Relaxed point defects in ZnMoO4 (P2/c)

Each is one defect in a periodic cell, named by the atoms that it adds and removes. Nearby atoms may have rearranged, and its site needn't be the most stable one. Unless it was free, the lattice is the bulk crystal's, which may come from another functional.

Ga in place of one Zn atom (GaMo16O64Zn15, atomic moments summing to 0.9 μB), loosely relaxed in HSE06:
96
Lattice="9.3536 -5.7418 -0.0013 -9.3536 -5.7418 0.0013 0.0201 -5.7418 -9.7385" pbc="T T T"
O -3.312 -14.963 -9.472
O 1.332 -9.184 -9.48
O 1.295 -14.988 -9.405
O -3.355 -9.228 -9.443
O -3.447 -12.235 -9.274
O 1.17 -12.193 -9.264
O 5.84 -12.222 -9.265
O 1.065 -6.327 -9.204
Mo -2.265 -13.288 -8.55
Ga 0.077 -16.228 -8.542
Mo 2.326 -13.264 -8.505
Zn -4.697 -10.445 -8.505
Zn 0.019 -10.359 -8.525
Zn 4.677 -10.372 -8.528
Mo -2.331 -7.53 -8.516
Mo 2.351 -7.519 -8.492
O -1.114 -12.213 -7.788
O 3.521 -12.197 -7.791
O -5.736 -12.138 -7.816
O -1.154 -6.418 -7.797
O -1.22 -15.055 -7.657
O -5.997 -9.191 -7.572
O -1.324 -9.198 -7.586
O 3.376 -9.177 -7.56
O 1.334 -13.728 -7.012
O 6.106 -8.058 -7.036
O -3.329 -8.002 -7.009
O 1.308 -8.021 -7.002
O 1.132 -4.971 -6.869
O -3.482 -10.768 -6.823
O 1.171 -10.751 -6.834
O 5.865 -10.769 -6.844
Zn 4.689 -6.876 -6.157
Zn 0.006 -12.548 -6.073
Mo -6.993 -9.68 -6.086
Mo -2.327 -9.7 -6.081
Mo 2.345 -9.679 -6.089
Mo 7.036 -9.708 -6.098
Zn -4.685 -6.833 -6.089
Zn 0.011 -6.841 -6.086
O -5.845 -10.763 -5.353
O 3.527 -10.756 -5.358
O -1.139 -5.029 -5.356
O -1.142 -10.764 -5.345
O -6.01 -8.023 -5.169
O -1.323 -8.012 -5.146
O 3.358 -8.007 -5.145
O 8.047 -8.026 -5.149
O 6.031 -9.254 -4.609
O -8.013 -9.208 -4.59
O -3.339 -9.228 -4.582
O 1.347 -9.207 -4.572
O 1.17 -12.194 -4.389
O -3.514 -6.48 -4.391
O 5.848 -6.503 -4.416
O 1.172 -6.448 -4.396
Zn -4.675 -10.419 -3.652
Zn 0.017 -10.398 -3.651
Zn 4.674 -10.415 -3.658
Mo -2.329 -7.537 -3.652
Mo 2.34 -7.525 -3.659
Mo -7.016 -7.533 -3.649
Mo 7.036 -7.54 -3.648
Zn 0.014 -4.636 -3.641
O -1.157 -12.215 -2.889
O -5.823 -6.472 -2.928
O -1.161 -6.458 -2.921
O 3.529 -6.468 -2.913
O -5.999 -9.215 -2.728
O -1.321 -9.221 -2.724
O 3.349 -9.224 -2.71
O -1.348 -3.481 -2.717
O 1.335 -8.002 -2.155
O 6 -8.018 -2.154
O 1.328 -2.264 -2.171
O -3.326 -8.032 -2.14
O 1.154 -10.746 -1.952
O -3.529 -5.033 -1.952
O 1.17 -4.996 -1.951
O 5.871 -5.038 -1.957
Mo -2.33 -9.694 -1.226
Mo 2.343 -9.691 -1.222
Zn -4.685 -6.866 -1.209
Zn 4.65 -6.852 -1.21
Zn 0.021 -6.788 -1.238
Mo -2.367 -3.955 -1.207
Mo 2.361 -3.929 -1.202
Zn 0.043 -1.102 -1.157
O -5.851 -5.028 -0.505
O -1.17 -5.007 -0.477
O 3.529 -5.03 -0.475
O -1.122 -10.712 -0.408
O -1.3 -8.005 -0.314
O 3.298 -8.036 -0.277
O -1.357 -2.27 -0.275
O 3.338 -2.27 -0.315

Ga in place of one Zn atom (GaMo16O64Zn15, charge -1), loosely relaxed in HSE06:
96
Lattice="9.3536 -5.7418 -0.0013 -9.3536 -5.7418 0.0013 0.0201 -5.7418 -9.7385" pbc="T T T"
O -3.314 -14.945 -9.46
O -3.33 -9.198 -9.464
O 1.341 -9.196 -9.468
O 1.296 -15.011 -9.428
O -3.483 -12.212 -9.282
O 1.171 -12.215 -9.267
O 5.85 -12.186 -9.252
O 1.136 -6.399 -9.232
Ga 0.024 -16.213 -8.529
Mo -2.305 -13.284 -8.545
Mo 2.344 -13.282 -8.512
Zn -4.672 -10.401 -8.531
Zn 0.022 -10.395 -8.528
Zn 4.714 -10.397 -8.524
Mo -2.306 -7.522 -8.533
Mo 2.347 -7.522 -8.521
O -5.807 -12.185 -7.805
O -1.129 -12.218 -7.792
O 3.525 -12.214 -7.777
O -1.095 -6.401 -7.823
O -1.25 -15.014 -7.628
O -5.995 -9.204 -7.595
O -1.3 -9.198 -7.588
O 3.372 -9.198 -7.591
O 1.332 -13.755 -7.022
O -3.314 -8.001 -7.024
O 1.337 -8.029 -7.026
O 6.063 -8.028 -7.033
O 1.128 -5.024 -6.872
O -3.496 -10.757 -6.849
O 1.179 -10.76 -6.842
O 5.853 -10.764 -6.829
Zn 0.002 -12.567 -6.087
Mo -7.006 -9.687 -6.09
Mo -2.318 -9.694 -6.101
Mo 2.354 -9.694 -6.098
Mo 7.036 -9.697 -6.088
Zn -4.662 -6.836 -6.094
Zn 0.023 -6.819 -6.104
Zn 4.686 -6.815 -6.11
O -5.817 -10.788 -5.373
O -1.142 -10.769 -5.359
O 3.53 -10.768 -5.361
O -1.139 -5.018 -5.35
O -1.313 -8.005 -5.161
O 3.363 -8.021 -5.163
O 8.031 -8.022 -5.155
O -5.99 -8.034 -5.146
O -8.022 -9.205 -4.588
O -3.324 -9.214 -4.599
O 1.343 -9.22 -4.596
O 6.016 -9.225 -4.593
O 1.167 -12.204 -4.405
O -3.506 -6.464 -4.397
O 1.179 -6.456 -4.4
O 5.843 -6.471 -4.404
Zn -4.664 -10.409 -3.658
Zn 0.004 -10.412 -3.662
Zn 4.69 -10.417 -3.662
Mo -7.011 -7.533 -3.655
Mo -2.322 -7.532 -3.662
Mo 2.353 -7.534 -3.667
Mo 7.019 -7.534 -3.651
Zn 0.018 -4.664 -3.655
O -1.157 -12.197 -2.92
O -5.824 -6.466 -2.923
O -1.145 -6.461 -2.914
O 3.531 -6.473 -2.915
O -6.007 -9.216 -2.717
O -1.309 -9.206 -2.728
O 3.361 -9.228 -2.728
O -1.321 -3.477 -2.72
O -3.342 -8.032 -2.173
O 1.344 -8.021 -2.165
O 6.011 -8.02 -2.156
O 1.334 -2.262 -2.157
O 1.161 -10.76 -1.965
O -3.509 -5.023 -1.958
O 1.164 -5.024 -1.959
O 5.839 -5.046 -1.943
Mo -2.322 -9.687 -1.227
Mo 2.345 -9.698 -1.235
Zn -4.672 -6.836 -1.225
Zn 0.016 -6.825 -1.232
Zn 4.687 -6.811 -1.209
Mo -2.333 -3.952 -1.218
Mo 2.341 -3.95 -1.216
Zn -0.002 -1.079 -1.213
O -5.831 -5.025 -0.489
O -1.158 -5.019 -0.475
O 3.518 -5.015 -0.467
O -1.105 -10.765 -0.444
O -1.311 -8.014 -0.298
O 3.312 -8.029 -0.287
O -1.317 -2.287 -0.291
O 3.336 -2.259 -0.294

Sn in place of one Zn atom (Mo16O64SnZn15, charge +2), loosely relaxed in r2SCAN:
96
Lattice="9.3536 -5.7418 -0.0013 -9.3536 -5.7418 0.0013 0.0201 -5.7418 -9.7385" pbc="T T T"
O -3.341 -14.96 -9.462
O 1.341 -9.203 -9.458
O 1.307 -14.968 -9.422
O -3.331 -9.192 -9.431
O -3.507 -12.185 -9.274
O 1.165 -12.176 -9.277
O 5.843 -12.201 -9.28
O 1.144 -6.402 -9.269
Sn 0.018 -16.233 -8.523
Mo -2.304 -13.245 -8.532
Mo 2.34 -13.247 -8.512
Zn -4.638 -10.399 -8.517
Zn 0.018 -10.383 -8.522
Zn 4.674 -10.398 -8.527
Mo -2.344 -7.546 -8.529
Mo 2.38 -7.545 -8.516
O -5.806 -12.201 -7.765
O -1.127 -12.176 -7.767
O 3.544 -12.186 -7.77
O -1.107 -6.402 -7.776
O -1.27 -14.969 -7.622
O -5.976 -9.22 -7.581
O -1.305 -9.203 -7.586
O 3.367 -9.192 -7.613
O 1.32 -13.75 -7.02
O -3.335 -7.996 -7.011
O 1.329 -8.007 -7.025
O 6.048 -8.027 -7.012
O 5.833 -10.768 -6.857
O -3.512 -10.787 -6.842
O 1.167 -10.77 -6.843
O 1.154 -5.023 -6.841
Zn 0.003 -12.562 -6.08
Mo -6.948 -9.668 -6.052
Mo -2.32 -9.72 -6.08
Mo 2.349 -9.698 -6.083
Zn 0.013 -6.853 -6.068
Zn -4.676 -6.824 -6.09
Zn 4.714 -6.835 -6.086
Mo 6.967 -9.689 -6.04
O -5.808 -10.79 -5.329
O -1.126 -10.787 -5.328
O 3.545 -10.78 -5.348
O -1.159 -5.02 -5.347
O -5.991 -8.03 -5.18
O -1.31 -8.013 -5.161
O 3.357 -7.995 -5.178
O 8.03 -8.013 -5.152
O -8.016 -9.211 -4.573
O -3.345 -9.229 -4.577
O 1.335 -9.212 -4.573
O 5.976 -9.234 -4.562
O 1.166 -12.19 -4.403
O -3.529 -6.46 -4.409
O 5.836 -6.456 -4.405
O 1.147 -6.419 -4.415
Zn 4.684 -10.479 -3.653
Zn -4.669 -10.42 -3.653
Mo -2.321 -7.529 -3.664
Mo 2.332 -7.504 -3.675
Zn 0.003 -4.656 -3.665
Zn 0.013 -10.397 -3.641
Mo -7.016 -7.53 -3.641
Mo 7.038 -7.505 -3.633
O -1.13 -12.161 -2.891
O -5.808 -6.461 -2.897
O 3.535 -6.457 -2.902
O -1.149 -6.447 -2.903
O -5.991 -9.229 -2.727
O -1.321 -9.209 -2.731
O 3.393 -9.235 -2.745
O -1.319 -3.47 -2.732
O 1.34 -8.012 -2.155
O -3.345 -8.028 -2.124
O 6.014 -7.995 -2.129
O 1.327 -2.272 -2.145
O 1.174 -10.76 -1.958
O -3.53 -5.038 -1.957
O 1.143 -5.045 -1.978
O 5.824 -5.047 -1.977
Mo -2.391 -9.667 -1.253
Mo 2.403 -9.69 -1.266
Zn -4.663 -6.823 -1.214
Zn 0.016 -6.819 -1.226
Zn 4.656 -6.835 -1.221
Mo -2.333 -3.956 -1.222
Mo 2.338 -3.977 -1.226
Zn 0.001 -1.115 -1.239
O -1.139 -10.765 -0.465
O -1.15 -5.028 -0.462
O 3.529 -5.045 -0.463
O -5.817 -5.027 -0.449
O -1.303 -8.008 -0.285
O 3.322 -8.027 -0.294
O -1.313 -2.266 -0.281
O 3.351 -2.255 -0.295

Sn in place of one Zn atom (Mo16O64SnZn15), loosely relaxed in r2SCAN:
96
Lattice="9.3536 -5.7418 -0.0013 -9.3536 -5.7418 0.0013 0.0201 -5.7418 -9.7385" pbc="T T T"
O 1.33 -14.967 -9.464
O 1.334 -9.222 -9.466
O -3.33 -14.956 -9.439
O -3.33 -9.212 -9.441
O -3.506 -12.193 -9.31
O 1.175 -12.197 -9.278
O 5.841 -12.169 -9.256
O 1.137 -6.438 -9.283
Sn 0.022 -16.228 -8.532
Mo -2.333 -13.264 -8.533
Mo 2.375 -13.262 -8.522
Zn -4.667 -10.409 -8.536
Zn 0.021 -10.411 -8.528
Zn 4.708 -10.409 -8.52
Mo -2.344 -7.557 -8.537
Mo 2.385 -7.556 -8.519
O -5.798 -12.169 -7.804
O -1.132 -12.199 -7.778
O -1.095 -6.435 -7.776
O 3.549 -12.192 -7.747
O -1.287 -14.97 -7.592
O -5.98 -9.212 -7.616
O -1.29 -9.222 -7.59
O 3.372 -9.21 -7.616
O 1.313 -13.778 -7.039
O -3.345 -8.014 -7.013
O 1.328 -8.034 -7.027
O 6.017 -8.002 -7.012
O -3.507 -10.784 -6.864
O 1.161 -10.791 -6.852
O 5.822 -10.768 -6.831
O 1.169 -5.078 -6.817
Zn 0.002 -12.575 -6.095
Mo -6.964 -9.664 -6.066
Mo -2.315 -9.716 -6.096
Mo 2.34 -9.705 -6.095
Zn -4.648 -6.822 -6.08
Zn 0.032 -6.846 -6.079
Zn 4.682 -6.768 -6.101
Mo 6.981 -9.685 -6.032
O -5.766 -10.786 -5.35
O -1.129 -10.791 -5.333
O 3.537 -10.778 -5.348
O -1.149 -5.016 -5.332
O -5.971 -8.021 -5.153
O -1.303 -8.004 -5.175
O 3.363 -7.994 -5.197
O 8.021 -8.009 -5.157
O -8.029 -9.199 -4.58
O -3.331 -9.215 -4.585
O 1.326 -9.217 -4.589
O 5.972 -9.216 -4.541
O 1.154 -12.194 -4.42
O -3.516 -6.438 -4.409
O 1.156 -6.425 -4.416
O 5.834 -6.442 -4.405
Zn 4.686 -10.467 -3.658
Zn -4.666 -10.394 -3.657
Zn 0.006 -10.41 -3.652
Mo -2.315 -7.523 -3.669
Mo 2.359 -7.506 -3.685
Zn 0.016 -4.669 -3.665
Mo -7.016 -7.524 -3.647
Mo 7.015 -7.51 -3.635
O -1.134 -12.171 -2.904
O -1.131 -6.454 -2.896
O -5.816 -6.438 -2.905
O 3.543 -6.442 -2.916
O 3.402 -9.215 -2.779
O -6.001 -9.215 -2.732
O -1.303 -9.2 -2.738
O -1.303 -3.478 -2.727
O -3.361 -8.021 -2.162
O 1.355 -8.005 -2.163
O 6.014 -7.998 -2.124
O 1.325 -2.265 -2.143
O 1.171 -10.755 -1.984
O -3.516 -5.038 -1.968
O 1.151 -5.049 -1.984
O 5.788 -5.046 -1.967
Mo -2.367 -9.665 -1.253
Mo 2.396 -9.684 -1.288
Zn -4.685 -6.822 -1.234
Zn 0.016 -6.835 -1.219
Zn 4.696 -6.773 -1.223
Mo -2.317 -3.966 -1.222
Mo 2.339 -3.975 -1.222
Zn -0.014 -1.114 -1.24
O -1.145 -10.822 -0.505
O -1.139 -5.053 -0.466
O -5.8 -5.025 -0.487
O 3.53 -5.044 -0.456
O -1.291 -8.041 -0.278
O 3.357 -8.003 -0.308
O -1.306 -2.297 -0.29
O 3.367 -2.274 -0.305

Sn in place of one Zn atom (Mo16O64SnZn15, charge +1, atomic moments summing to 0.9 μB), loosely relaxed in r2SCAN:
96
Lattice="9.3536 -5.7418 -0.0013 -9.3536 -5.7418 0.0013 0.0201 -5.7418 -9.7385" pbc="T T T"
O 1.337 -9.21 -9.459
O -3.339 -14.956 -9.45
O 1.316 -14.964 -9.437
O -3.336 -9.2 -9.437
O -3.509 -12.187 -9.286
O 1.168 -12.182 -9.278
O 5.839 -12.185 -9.269
O 1.141 -6.415 -9.274
Sn 0.018 -16.229 -8.523
Mo -2.315 -13.252 -8.531
Mo 2.352 -13.252 -8.513
Zn -4.651 -10.405 -8.52
Zn 0.018 -10.389 -8.522
Zn 4.687 -10.404 -8.524
Mo 2.38 -7.55 -8.514
Mo -2.344 -7.55 -8.53
O -5.802 -12.186 -7.776
O -1.131 -12.183 -7.767
O 3.545 -12.188 -7.758
O -1.105 -6.415 -7.771
O -1.279 -14.963 -7.607
O -5.978 -9.215 -7.593
O -1.301 -9.21 -7.585
O 3.372 -9.2 -7.607
O 1.314 -13.76 -7.03
O -3.342 -8.006 -7.009
O 1.326 -8.022 -7.023
O 6.037 -8.018 -7.009
O -3.51 -10.787 -6.849
O 1.164 -10.779 -6.846
O 5.826 -10.768 -6.845
O 1.157 -5.048 -6.823
Zn 0 -12.564 -6.082
Mo -6.952 -9.664 -6.053
Mo -2.321 -9.716 -6.084
Mo 2.346 -9.701 -6.086
Zn -4.665 -6.825 -6.084
Zn 0.02 -6.849 -6.073
Zn 4.7 -6.818 -6.091
Mo 6.968 -9.686 -6.035
O -5.788 -10.79 -5.335
O -1.128 -10.786 -5.327
O 3.54 -10.781 -5.345
O -1.156 -5.014 -5.341
O -5.983 -8.023 -5.163
O -1.306 -8.007 -5.163
O 3.358 -8 -5.181
O 8.028 -8.009 -5.148
O -8.026 -9.2 -4.571
O -3.34 -9.222 -4.581
O 1.333 -9.213 -4.577
O 5.971 -9.225 -4.553
O 1.159 -12.186 -4.408
O -3.522 -6.452 -4.407
O 5.833 -6.452 -4.404
O 1.152 -6.419 -4.414
Zn 4.685 -10.475 -3.653
Zn -4.668 -10.409 -3.652
Mo -2.316 -7.527 -3.662
Mo 2.341 -7.505 -3.676
Zn 0.007 -4.655 -3.665
Zn 0.009 -10.397 -3.641
Mo -7.02 -7.527 -3.643
Mo 7.029 -7.505 -3.631
O -1.135 -12.162 -2.892
O -5.814 -6.452 -2.898
O 3.538 -6.453 -2.903
O -1.142 -6.443 -2.898
O 3.399 -9.226 -2.754
O -5.997 -9.222 -2.724
O -1.312 -9.2 -2.734
O -1.316 -3.471 -2.728
O 1.342 -8.008 -2.159
O -3.354 -8.022 -2.141
O 6.012 -8 -2.126
O 1.323 -2.266 -2.143
O 1.173 -10.755 -1.965
O -3.524 -5.04 -1.96
O 1.145 -5.044 -1.978
O 5.804 -5.048 -1.97
Mo -2.385 -9.664 -1.251
Mo 2.403 -9.686 -1.272
Zn -4.673 -6.825 -1.22
Zn 0.016 -6.821 -1.224
Zn 4.67 -6.818 -1.216
Mo -2.329 -3.959 -1.219
Mo 2.338 -3.974 -1.221
Zn -0.005 -1.109 -1.233
O -1.14 -10.789 -0.483
O -5.81 -5.027 -0.461
O -1.148 -5.037 -0.46
O 3.527 -5.045 -0.456
O -1.297 -8.018 -0.276
O 3.333 -8.018 -0.298
O -1.309 -2.281 -0.282
O 3.358 -2.264 -0.297

Sn in place of one Zn atom (Mo16O64SnZn15, charge +2), loosely relaxed in HSE06:
96
Lattice="9.3536 -5.7418 -0.0013 -9.3536 -5.7418 0.0013 0.0201 -5.7418 -9.7385" pbc="T T T"
O -3.33 -14.959 -9.472
O 1.354 -9.195 -9.468
O 1.308 -14.977 -9.421
O -3.317 -9.184 -9.44
O -3.491 -12.204 -9.258
O 1.175 -12.19 -9.261
O 5.858 -12.217 -9.264
O 1.144 -6.401 -9.247
Sn 0.017 -16.217 -8.523
Mo -2.293 -13.255 -8.538
Mo 2.33 -13.254 -8.507
Zn -4.634 -10.388 -8.519
Zn 0.019 -10.365 -8.522
Zn 4.671 -10.388 -8.524
Mo -2.341 -7.543 -8.527
Mo 2.376 -7.544 -8.516
O -5.821 -12.217 -7.782
O -1.138 -12.19 -7.783
O 3.528 -12.204 -7.786
O -1.107 -6.402 -7.798
O -1.271 -14.977 -7.623
O -5.988 -9.218 -7.571
O -1.317 -9.195 -7.576
O 3.354 -9.184 -7.605
O 1.33 -13.749 -7.025
O -3.321 -7.994 -7.024
O 1.343 -8.008 -7.037
O 6.07 -8.034 -7.025
O -3.499 -10.771 -6.827
O 5.848 -10.753 -6.841
O 1.178 -10.75 -6.827
O 1.149 -5.003 -6.846
Zn 0.001 -12.569 -6.077
Mo -6.956 -9.667 -6.062
Mo -2.319 -9.713 -6.081
Mo 2.349 -9.692 -6.083
Zn 0.013 -6.866 -6.068
Zn -4.677 -6.834 -6.089
Zn 4.72 -6.849 -6.089
Mo 6.973 -9.688 -6.042
O 3.532 -10.763 -5.365
O -1.17 -5.007 -5.363
O -5.826 -10.774 -5.349
O -1.141 -10.77 -5.343
O -6.005 -8.038 -5.175
O -1.323 -8.017 -5.15
O 3.346 -7.997 -5.169
O 8.018 -8.016 -5.141
O -8.003 -9.209 -4.586
O -3.333 -9.226 -4.587
O 1.347 -9.21 -4.583
O 5.991 -9.236 -4.575
O 1.18 -12.206 -4.386
O -3.516 -6.48 -4.391
O 5.849 -6.473 -4.388
O 1.163 -6.436 -4.402
Zn 4.685 -10.473 -3.654
Zn -4.668 -10.411 -3.652
Mo -2.319 -7.535 -3.663
Mo 2.331 -7.513 -3.675
Zn 0.005 -4.647 -3.666
Zn 0.012 -10.388 -3.64
Mo -7.017 -7.536 -3.641
Mo 7.038 -7.512 -3.631
O -1.145 -12.178 -2.904
O -5.82 -6.48 -2.915
O -1.163 -6.463 -2.921
O 3.521 -6.474 -2.92
O -6.003 -9.226 -2.717
O -1.334 -9.209 -2.718
O 3.38 -9.236 -2.732
O -1.329 -3.468 -2.723
O 1.351 -8.015 -2.166
O 1.339 -2.275 -2.155
O -3.332 -8.037 -2.129
O 6.023 -7.997 -2.137
O 1.158 -5.028 -1.961
O 5.842 -5.03 -1.956
O 1.186 -10.748 -1.942
O -3.516 -5.021 -1.94
Mo 2.398 -9.688 -1.267
Mo -2.381 -9.665 -1.243
Zn -4.661 -6.833 -1.215
Zn 0.016 -6.826 -1.23
Zn 4.649 -6.85 -1.218
Mo -2.332 -3.95 -1.224
Mo 2.336 -3.971 -1.225
Zn 0.001 -1.127 -1.238
O -1.134 -10.745 -0.46
O -5.832 -5.012 -0.464
O -1.163 -5.008 -0.479
O 3.515 -5.03 -0.477
O -1.312 -8.006 -0.28
O 3.3 -8.035 -0.282
O -1.327 -2.267 -0.269
O 3.337 -2.253 -0.281

Sn in place of one Zn atom (Mo16O64SnZn15, charge +1, atomic moments summing to 0.9 μB), loosely relaxed in HSE06:
96
Lattice="9.3536 -5.7418 -0.0013 -9.3536 -5.7418 0.0013 0.0201 -5.7418 -9.7385" pbc="T T T"
O -3.337 -14.959 -9.474
O 1.291 -14.976 -9.467
O 1.355 -9.212 -9.459
O -3.318 -9.189 -9.445
O -3.498 -12.203 -9.263
O 5.859 -12.217 -9.273
O 1.143 -6.418 -9.256
O 1.196 -12.242 -9.246
Sn 0.047 -16.203 -8.48
Mo -2.305 -13.253 -8.534
Mo 2.387 -13.3 -8.487
Zn -4.669 -10.367 -8.526
Zn 0.032 -10.393 -8.524
Zn 4.665 -10.4 -8.523
Mo 2.366 -7.552 -8.52
Mo -2.336 -7.541 -8.531
O -5.827 -12.217 -7.81
O -1.14 -12.193 -7.782
O 3.554 -12.195 -7.78
O -1.129 -6.402 -7.808
O -6.011 -9.212 -7.679
O -1.298 -14.967 -7.619
O -1.299 -9.19 -7.589
O 3.359 -9.189 -7.601
O 1.339 -13.764 -7.017
O -3.315 -7.99 -7.023
O 1.344 -8.019 -7.038
O 6.046 -8.01 -7.02
O -3.469 -10.755 -6.851
O 1.181 -10.758 -6.828
O 5.836 -10.748 -6.837
O 1.078 -5.052 -6.803
Zn 0.012 -12.585 -6.081
Mo -2.304 -9.698 -6.095
Mo 2.351 -9.694 -6.087
Zn -4.682 -6.851 -6.078
Zn 0.055 -6.802 -6.078
Zn 4.694 -6.811 -6.088
Mo 6.952 -9.673 -6.038
Mo -6.935 -9.643 -6.006
O -5.746 -10.795 -5.405
O -1.133 -10.762 -5.351
O 3.53 -10.768 -5.36
O -1.213 -4.989 -5.335
O -1.297 -7.985 -5.157
O 3.346 -8.001 -5.176
O -6.002 -8.036 -5.133
O 8.008 -8.004 -5.14
O -3.312 -9.216 -4.595
O 1.345 -9.203 -4.595
O 5.968 -9.221 -4.571
O -8.049 -9.174 -4.529
O 1.158 -12.182 -4.383
O -3.51 -6.48 -4.385
O 5.857 -6.464 -4.385
O 1.176 -6.424 -4.378
Zn -4.676 -10.395 -3.682
Zn 0.017 -10.387 -3.65
Mo -2.3 -7.533 -3.666
Mo 2.343 -7.514 -3.677
Zn 0.008 -4.632 -3.662
Zn 4.677 -10.486 -3.648
Mo -7.058 -7.542 -3.636
Mo 7.033 -7.512 -3.628
O -1.153 -12.176 -2.894
O -5.829 -6.498 -2.914
O -1.153 -6.465 -2.907
O 3.534 -6.469 -2.928
O -6.003 -9.235 -2.7
O -1.324 -9.209 -2.72
O 3.375 -9.239 -2.748
O -1.338 -3.466 -2.717
O 1.35 -8.017 -2.18
O -3.322 -8.036 -2.134
O 6.016 -7.998 -2.137
O 1.333 -2.274 -2.129
O 1.176 -10.753 -1.957
O 5.852 -5.021 -1.962
O -3.515 -5.025 -1.943
O 1.157 -5.035 -1.946
Mo 2.388 -9.688 -1.275
Mo -2.373 -9.659 -1.238
Zn -4.67 -6.85 -1.227
Zn 0.042 -6.833 -1.205
Zn 4.647 -6.849 -1.225
Mo -2.336 -3.952 -1.219
Mo 2.345 -3.98 -1.218
Zn -0.001 -1.11 -1.228
O -5.838 -5.025 -0.498
O -1.163 -5.01 -0.474
O 3.523 -5.045 -0.477
O -1.13 -10.724 -0.437
O -1.324 -7.996 -0.28
O 3.308 -8.04 -0.313
O -1.327 -2.265 -0.275
O 3.34 -2.27 -0.28

Sn in place of one Zn atom (Mo16O64SnZn15), loosely relaxed in HSE06:
96
Lattice="9.3536 -5.7418 -0.0013 -9.3536 -5.7418 0.0013 0.0201 -5.7418 -9.7385" pbc="T T T"
O -3.319 -14.951 -9.453
O 1.341 -14.96 -9.477
O 1.346 -9.217 -9.478
O -3.318 -9.204 -9.447
O -3.49 -12.208 -9.292
O 1.186 -12.212 -9.265
O 1.151 -6.455 -9.275
O 5.852 -12.184 -9.243
Sn 0.02 -16.22 -8.529
Mo -2.331 -13.273 -8.532
Mo 2.371 -13.27 -8.524
Zn -4.666 -10.397 -8.532
Zn 0.021 -10.398 -8.528
Zn 4.707 -10.397 -8.524
Mo -2.338 -7.552 -8.537
Mo 2.379 -7.553 -8.518
O -5.809 -12.184 -7.817
O -1.143 -12.214 -7.793
O 3.533 -12.207 -7.766
O -1.109 -6.456 -7.783
O -1.299 -14.961 -7.579
O -5.992 -9.209 -7.602
O -1.304 -9.219 -7.577
O 3.36 -9.203 -7.608
O 1.329 -13.781 -7.046
O -3.332 -8.016 -7.025
O 1.341 -8.038 -7.035
O 6.031 -8.008 -7.024
O -3.492 -10.77 -6.843
O 1.175 -10.774 -6.837
O 5.832 -10.748 -6.816
O 1.178 -5.063 -6.792
Zn 0.004 -12.589 -6.095
Mo -6.968 -9.664 -6.065
Mo -2.315 -9.708 -6.095
Mo 2.34 -9.697 -6.099
Zn 0.033 -6.86 -6.078
Zn -4.652 -6.832 -6.085
Zn 4.681 -6.785 -6.1
Mo 6.983 -9.678 -6.039
O -5.779 -10.773 -5.368
O 3.523 -10.76 -5.366
O -1.141 -10.776 -5.35
O -1.165 -5 -5.344
O -1.316 -8.009 -5.16
O 3.35 -8.002 -5.18
O -5.983 -8.027 -5.144
O 8.01 -8.011 -5.145
O -8.018 -9.196 -4.587
O -3.319 -9.212 -4.597
O 1.341 -9.215 -4.6
O 5.989 -9.214 -4.554
O 1.171 -12.21 -4.406
O -3.504 -6.457 -4.396
O 5.846 -6.46 -4.39
O 1.169 -6.444 -4.397
Zn 4.689 -10.457 -3.66
Zn -4.666 -10.382 -3.658
Zn 0.007 -10.401 -3.653
Mo -2.318 -7.534 -3.668
Mo 2.358 -7.514 -3.682
Zn 0.017 -4.659 -3.665
Mo -7.014 -7.533 -3.649
Mo 7.015 -7.516 -3.637
O -1.148 -12.189 -2.922
O -5.827 -6.457 -2.923
O -1.149 -6.47 -2.912
O 3.53 -6.459 -2.931
O 3.389 -9.214 -2.766
O -6.013 -9.212 -2.72
O -1.313 -9.198 -2.731
O -1.318 -3.474 -2.716
O -3.348 -8.027 -2.173
O 1.365 -8.008 -2.175
O 1.337 -2.266 -2.159
O 6.024 -8.003 -2.139
O 1.188 -10.738 -1.972
O -3.501 -5.018 -1.952
O 1.163 -5.031 -1.967
O 5.799 -5.031 -1.95
Mo -2.363 -9.664 -1.252
Mo 2.396 -9.675 -1.282
Zn -4.68 -6.833 -1.232
Zn 0.015 -6.848 -1.221
Zn 4.694 -6.786 -1.222
Mo -2.317 -3.957 -1.218
Mo 2.338 -3.965 -1.222
Zn -0.014 -1.124 -1.24
O -1.155 -10.806 -0.527
O -5.809 -5.006 -0.501
O -1.153 -5.036 -0.48
O 3.514 -5.027 -0.474
O -1.307 -8.043 -0.272
O 3.343 -8.007 -0.296
O -1.319 -2.3 -0.282
O 3.353 -2.274 -0.294
